Relaxed surfaces of RbCsCd2Cl6 (Pmn21)

Miller indices refer to the conventional cell with roughly a = 10.4 Å, b = 7.3 Å, c = 7.3 Å. A slab's termination, or an adsorbate's site, needn't be the most stable one. Unless it was free, the lattice is the bulk crystal's, which may come from another functional.

A (210) slab (12 Cd, 36 Cl, 6 Cs and 6 Rb atoms), relaxed in r2SCAN+rVV10 with the first 24 atoms held:
60
Lattice="7.3296 0 0 0 17.9713 0 0 0 29.114" pbc="T T F"
Cl 1.962 16.409 12.287
Cl 1.962 7.319 12.433
Cl 5.626 7.636 12.438
Cl 5.626 16.517 12.584
Cd 3.666 -0.001 13.502
Cs 3.655 4.432 13.464
Cl 7.178 4.478 13.496
Cd 3.666 8.98 13.508
Cl 0.251 13.467 13.499
Rb 3.697 13.594 13.589
Cl 1.644 1.44 14.282
Cl 5.309 10.734 14.501
Cl 1.644 10.191 14.613
Cl 5.309 1.513 14.832
Rb 0.033 7.331 15.525
Cd 0.001 2.955 15.612
Cl 3.916 7.458 15.615
Cd 0.001 11.945 15.606
Cl 3.514 16.447 15.618
Cs 7.32 16.493 15.65
Cl 1.962 4.407 16.53
Cl 1.962 13.289 16.676
Cl 5.626 13.606 16.681
Cl 5.626 4.516 16.827
Cl 3.648 1.679 7.525
Cl 4.495 10.56 7.856
Cs 3.656 16.594 9.188
Cl 0.213 7.636 9.315
Cl 7.25 16.687 9.349
Cd 3.564 3.109 9.396
Cd 3.601 12.086 9.424
Rb 3.675 7.779 9.473
Cl 1.546 13.404 9.691
Cl 5.107 4.88 10.173
Cl 1.395 4.02 10.259
Cl 5.253 13.603 10.571
Cd 0.01 6.036 11.209
Cd 0.026 15.036 11.232
Cl 3.944 1.467 11.361
Cl 3.353 10.535 11.446
Cs 7.17 10.536 11.355
Rb 7.29 1.277 11.484
Rb 3.625 1.677 17.63
Cl 7.018 10.39 17.668
Cl 0.28 1.486 17.753
Cs 3.505 10.389 17.759
Cd 3.691 5.889 17.882
Cd 3.674 14.889 17.905
Cl 1.588 7.322 18.543
Cl 1.442 16.045 18.941
Cl 5.06 16.905 18.855
Cl 5.211 7.521 19.423
Rb 0.01 13.146 19.641
Cd 7.266 8.839 19.69
Cd 7.229 17.816 19.717
Cl 3.585 4.238 19.765
Cl 3.878 13.289 19.799
Cs 7.321 4.331 19.926
Cl 0.83 10.365 21.258
Cl 7.313 1.274 21.589

A (210) slab (12 Cd, 36 Cl, 6 Cs and 6 Rb atoms), relaxed in r2SCAN+rVV10 with the first 22 atoms held:
60
Lattice="7.3296 0 0 0 17.9713 0 0 0 28.9976" pbc="T T F"
Cl 5.309 4.765 12.321
Cl 1.644 4.221 12.433
Cl 5.309 13.515 12.652
Rb 0.033 1.361 13.345
Cl 3.916 1.488 13.435
Cd 0.001 5.975 13.426
Cl 3.514 10.478 13.438
Cd 0.001 14.956 13.432
Cs 7.32 10.523 13.47
Cl 1.962 16.409 14.35
Cl 1.962 7.319 14.497
Cl 5.626 7.636 14.501
Cl 5.626 16.517 14.648
Cs 3.655 4.432 15.527
Cd 3.666 -0.001 15.565
Cl 7.178 4.478 15.56
Cd 3.666 8.98 15.571
Cl 0.251 13.467 15.563
Rb 3.697 13.594 15.653
Cl 1.644 1.44 16.345
Cl 5.309 10.734 16.564
Cl 1.644 10.191 16.676
Cl 6.736 7.647 7.548
Cl 7.109 16.454 7.553
Cs 7.266 4.637 9.207
Cd 7.326 0.057 9.291
Cl 3.513 4.777 9.309
Cd 0.068 9.061 9.313
Rb 7.212 13.583 9.317
Cl 3.829 13.66 9.296
Cl 2.106 10.37 9.782
Cl 1.989 1.334 10.044
Cl 5.626 1.641 10.206
Cl 5.692 10.578 10.376
Cd 3.63 3.118 11.173
Cd 3.653 12.055 11.201
Cl 0.3 7.473 11.319
Cs 3.694 16.445 11.341
Cl 7.253 16.436 11.314
Rb 3.728 7.573 11.443
Cl 1.609 13.359 12.164
Cl 5.274 1.597 16.833
Rb 0.063 7.382 17.555
Cl 3.965 7.482 17.678
Cs 0.029 16.482 17.656
Cl 3.588 16.491 17.684
Cd 7.318 2.9 17.797
Cd 7.295 11.838 17.824
Cl 2.027 4.377 18.622
Cl 1.961 13.315 18.791
Cl 5.654 13.621 18.953
Cl 5.771 4.585 19.216
Cl 0.164 1.296 19.702
Rb 3.547 1.372 19.681
Cd 3.733 5.894 19.685
Cl 7.178 10.178 19.688
Cd 3.661 14.898 19.706
Cs 3.601 10.318 19.791
Cl 3.071 7.309 21.449
Cl 3.445 16.472 21.444

A (111) slab (12 Cd, 36 Cl, 6 Cs and 6 Rb atoms), relaxed in r2SCAN+rVV10 with the first 24 atoms held:
60
Lattice="10.3617 0 0 -5.1769 11.6295 0 0 0 30.2018" pbc="T T F"
Cl 9.175 0.624 12.61
Cs 6.525 6.377 12.735
Rb 1.389 6.331 12.828
Cl 3.705 0.5 12.861
Cl 6.476 2.844 13.536
Cl -1.026 8.54 13.776
Cd 3.897 2.899 13.874
Cd 9.056 2.915 13.858
Cl 3.705 8.803 13.905
Cl 1.297 2.906 14.07
Cl 3.993 5.285 14.929
Rb -4.019 11.093 14.944
Cs 1.265 11.073 14.984
Cl -1.468 5.157 15.187
Cl 6.476 7.869 16.036
Cl 8.882 1.673 16.144
Cd -1.306 7.569 16.174
Cd 3.897 7.566 16.196
Cl 4.151 1.935 16.276
Cl 1.297 7.406 16.309
Cl -1.187 9.946 17.249
Cs 1.34 4.069 17.374
Rb 6.566 4.023 17.467
Cl 3.705 9.821 17.5
Cl 8.733 2.954 8.29
Cl 1.479 4.884 8.541
Cl 6.008 5.437 8.467
Rb 6.372 8.802 8.564
Cd -1.147 5.071 9.248
Cl 4.022 10.915 9.21
Cd 3.753 5.305 9.341
Cl -1.541 11.059 9.263
Cl -1.351 7.408 9.9
Rb 6.525 1.359 10.307
Cs 1.169 1.644 10.321
Cl 3.769 7.411 10.683
Cl 3.85 3.733 11.332
Cd -1.305 9.892 11.465
Cl 1.242 9.915 11.535
Cd 3.838 9.902 11.481
Cl -0.992 4.329 11.716
Cl -3.875 9.653 11.767
Cl 1.322 0.631 18.185
Cl 4.216 6.224 18.397
Cl 6.441 0.808 18.537
Cd 9.089 0.55 18.579
Cd 3.861 0.567 18.588
Cl -1.658 6.657 18.607
Cl -1.258 2.984 19.555
Rb 1.321 8.961 19.609
Cs 6.346 8.998 19.775
Cl 3.795 3.087 20.181
Cd -1.302 5.224 20.653
Cd 3.818 5.441 20.814
Cl -1.173 10.988 20.785
Cl 3.762 11.11 20.838
Cl 1.024 5.804 21.073
Cl 6.818 5.178 21.6
Cs 6.5 1.617 21.838
Cl 3.967 7.499 21.971

A (001) slab (8 Cd, 24 Cl, 4 Cs and 4 Rb atoms), relaxed in r2SCAN+rVV10 with the first 16 atoms held:
40
Lattice="7.324 0 0 0 10.4117 0 0 0 30.7221" pbc="T T F"
Cl 1.831 5.206 13.407
Cs 5.437 0 13.549
Cd 1.846 2.599 13.559
Rb 5.654 5.206 13.591
Cd 1.846 7.812 13.559
Cl 1.826 0 13.809
Cl 3.851 2.806 15.203
Cl 3.851 7.606 15.203
Cl 0.13 2.693 15.52
Cl 0.13 7.719 15.52
Cl 5.493 0 17.072
Cd 5.478 2.607 17.224
Cs 1.887 5.206 17.214
Cd 5.478 7.805 17.224
Rb 1.67 0 17.255
Cl 5.498 5.206 17.474
Cl 7.224 2.592 8.293
Cl 7.224 7.82 8.293
Cl 5.144 0 9.824
Rb 1.322 0 9.908
Cs 1.468 5.206 9.881
Cd 5.474 2.596 9.981
Cd 5.474 7.816 9.981
Cl 5.083 5.206 10.127
Cl 3.27 2.435 11.347
Cl 3.27 7.977 11.347
Cl 7.062 2.585 12.028
Cl 7.062 7.826 12.028
Cl 3.361 2.421 18.713
Cl 3.361 7.991 18.713
Cl 7.003 2.506 19.379
Cl 7.003 7.906 19.379
Cd 1.849 2.61 20.81
Cl 1.366 5.206 20.77
Rb 5.177 5.206 20.814
Cd 1.849 7.802 20.81
Cs 5.111 0 20.97
Cl 1.471 0 21.06
Cl 3.651 2.778 22.434
Cl 3.651 7.634 22.434

A (100) slab (4 Cd, 12 Cl, 2 Cs and 2 Rb atoms), relaxed in r2SCAN+rVV10 with the first 10 atoms held:
20
Lattice="7.324 0 0 0 7.3296 0 0 0 24.3919" pbc="T T F"
Cl 3.851 2.02 10.59
Cl 0.13 1.703 10.703
Cd 1.846 3.664 10.797
Cd 5.478 7.329 10.789
Cl 7.194 5.368 10.883
Cl 3.473 5.685 10.996
Cl 5.493 0.151 13.396
Cl 1.826 3.414 13.396
Cs 5.437 3.674 13.396
Rb 1.67 7.297 13.396
Cl 1.807 3.765 8.2
Cl 5.498 7.152 8.2
Cs 1.875 7.312 8.355
Rb 5.615 3.758 8.541
Cl 3.481 5.778 15.926
Cd 5.435 0.056 15.958
Cd 1.799 3.639 15.956
Cl 7.189 5.267 16.038
Cl 0.153 1.537 16.191
Cl 3.815 2.152 16.331

A (011) slab (8 Cd, 24 Cl, 4 Cs and 4 Rb atoms), relaxed in r2SCAN+rVV10 with the first 20 atoms held:
40
Lattice="10.3617 0 0 0 10.4117 0 0 0 24.5547" pbc="T T F"
Cs 1.265 0 11.001
Rb 6.342 0 10.956
Cl 3.705 2.513 11.046
Cl 9.336 2.806 11.048
Cl 9.336 7.606 11.048
Cl 3.705 7.899 11.046
Cs 6.525 5.206 11.08
Rb 1.389 5.206 11.184
Cl 6.476 2.4 13.371
Cl 6.476 8.012 13.371
Cl 9.175 0 13.531
Cl 3.993 5.206 13.53
Cd 3.897 2.599 13.649
Cd 9.056 2.607 13.627
Cd 3.897 7.812 13.649
Cd 9.056 7.805 13.627
Cl 3.705 0 13.811
Cl 1.297 2.693 13.821
Cl 8.894 5.206 13.818
Cl 1.297 7.719 13.821
Cl 1.291 2.343 8.085
Cl 1.291 8.069 8.085
Cl 9.265 5.206 8.234
Cl 4.11 0 8.322
Cd 3.843 2.596 8.491
Cd 9.097 2.621 8.507
Cl 6.472 2.75 8.488
Cl 3.672 5.206 8.498
Cl 6.472 7.662 8.488
Cd 3.843 7.816 8.491
Cd 9.097 7.79 8.507
Cl 8.852 0 8.595
Rb 1.121 0 15.841
Rb 6.399 5.206 15.85
Cs 6.463 0 15.978
Cs 1.314 5.206 16.135
Cl 8.958 2.532 16.22
Cl 4.057 2.74 16.225
Cl 4.057 7.672 16.225
Cl 8.958 7.88 16.22
